Relaxed structures: Zn0.4375Mg0.5625Se/Cd0.75Mg0.25S0.6875Se0.3125 on InP(001)

Each layer is strained to the substrate's lattice, and an alloy is one quasirandom cell.

Bulk Cd0.75Mg0.25S0.6875Se0.3125, strained in its (001) plane (12 Cd, 4 Mg, 11 S and 5 Se atoms), relaxed in r2SCAN+rVV10:
32
Lattice="8.3226 0 0 0 8.3226 0 0 0 11.7802" pbc="T T T"
Cd 8.254 4.237 0.719
Cd 4.227 4.189 0.757
Cd 8.319 8.255 0.796
Mg 4.162 8.312 0.867
S 2.122 8.308 2.212
S 6.198 8.313 2.231
Se 2.07 4.171 2.262
S 6.251 4.171 2.287
Cd 6.215 2.065 3.718
Cd 6.206 6.257 3.738
Cd 2.105 2.003 3.757
Cd 2.113 6.315 3.776
S 8.312 2.05 5.158
S 8.314 6.266 5.151
S 4.169 2.053 5.264
S 4.166 6.269 5.266
Mg 4.104 4.166 6.539
Cd 0.04 4.159 6.569
Mg 4.167 8.316 6.634
Cd 8.304 8.316 6.642
S 2.139 4.182 8.002
Se 6.181 4.219 8.045
S 6.183 8.241 8.037
S 2.13 8.307 8
Cd 2.107 2.083 9.437
Cd 6.214 2.009 9.471
Cd 2.066 6.246 9.514
Mg 6.3 6.304 9.528
Se 0.006 2.062 11.02
Se 4.227 6.334 11.032
S 8.284 6.269 10.965
Se 4.151 2.007 11.092

A superlattice of the two layers (19 Cd, 19 Mg, 18 S, 30 Se and 10 Zn atoms), relaxed in r2SCAN:
96
Lattice="8.3226 0 0 0 8.3226 0 0 0 34.7957" pbc="T T T"
Zn 0.012 0.025 0.728
Mg 4.171 0.025 0.678
Zn 0.02 4.137 0.721
Mg 4.158 4.138 0.677
Se 6.297 0.001 2.09
Se 2.041 0.054 2.115
Se 2.03 4.103 2.137
Se 6.304 4.16 2.092
Zn 2.051 2.062 3.545
Mg 6.285 2.072 3.559
Mg 2.046 6.253 3.559
Mg 6.281 6.251 3.567
Se 4.101 2.084 4.927
Se 0.076 2.026 5.019
Se 4.16 6.239 4.999
Se 0.007 6.297 5.092
Mg 4.138 0.024 6.447
Zn 0.03 0.026 6.466
Mg 0.028 4.139 6.472
Mg 4.132 4.139 6.459
Se 6.307 0.056 7.846
Se 2.019 0 7.922
Se 6.247 4.1 7.898
Se 2.074 4.164 7.977
Zn 2.048 2.067 9.297
Zn 6.278 2.062 9.272
Mg 6.284 6.249 9.296
Zn 2.048 6.259 9.306
Se 4.165 2.064 10.573
Se 4.105 6.25 10.647
Se 0 2.079 10.696
Se 0.071 6.239 10.773
Zn 0.028 0.025 12.093
Mg 4.129 0.022 12.083
Zn 0.028 4.132 12.105
Mg 4.131 4.131 12.066
Se 6.293 0 13.445
Se 2.019 0.057 13.546
Se 6.284 4.158 13.465
Se 2.031 4.083 13.556
Mg 6.254 2.067 14.936
Mg 6.248 6.252 14.936
Zn 2.055 2.061 14.985
Mg 2.057 6.235 14.973
Se 4.113 1.999 16.36
Se 0.034 2.065 16.389
Se 4.167 6.322 16.414
Se 8.299 6.255 16.437
Cd 4.204 4.143 17.903
Mg 4.149 0.014 17.999
Cd 8.266 4.146 17.996
Cd 8.318 0.017 18.056
S 2.156 0.011 19.422
S 6.151 0.018 19.421
Se 2.105 4.147 19.496
S 6.204 4.145 19.481
Cd 6.192 6.258 20.914
Cd 2.124 1.997 21.01
Cd 6.187 2.065 20.953
Cd 2.121 6.321 20.971
S 8.306 6.27 22.336
S 8.302 2.052 22.376
S 4.172 2.055 22.529
S 4.17 6.265 22.476
Cd 0.032 4.172 23.784
Mg 4.11 4.179 23.777
Mg 4.174 8.3 23.854
Cd 8.3 8.31 23.858
S 2.137 4.186 25.222
S 2.135 8.307 25.214
Se 6.18 4.236 25.281
S 6.179 8.242 25.264
Cd 6.201 2.015 26.7
Cd 2.12 2.083 26.662
Cd 2.074 6.251 26.737
Mg 6.287 6.321 26.767
Se 0.008 2.062 28.234
S 8.282 6.28 28.173
Se 4.15 1.999 28.349
Se 4.224 6.339 28.281
Cd 8.251 4.246 29.7
Cd 4.232 4.191 29.795
Cd 0.002 8.257 29.795
Mg 4.163 8.303 29.915
S 2.105 8.297 31.247
Se 2.046 4.188 31.266
S 6.281 4.19 31.304
S 6.223 8.299 31.258
Cd 6.292 2.072 32.719
Cd 2.042 2.022 32.76
Cd 2.052 6.302 32.824
Cd 6.285 6.256 32.797
S 4.177 2.078 34.152
S 4.17 6.247 34.228
S 8.318 2.069 34.279
S 0.007 6.255 34.334
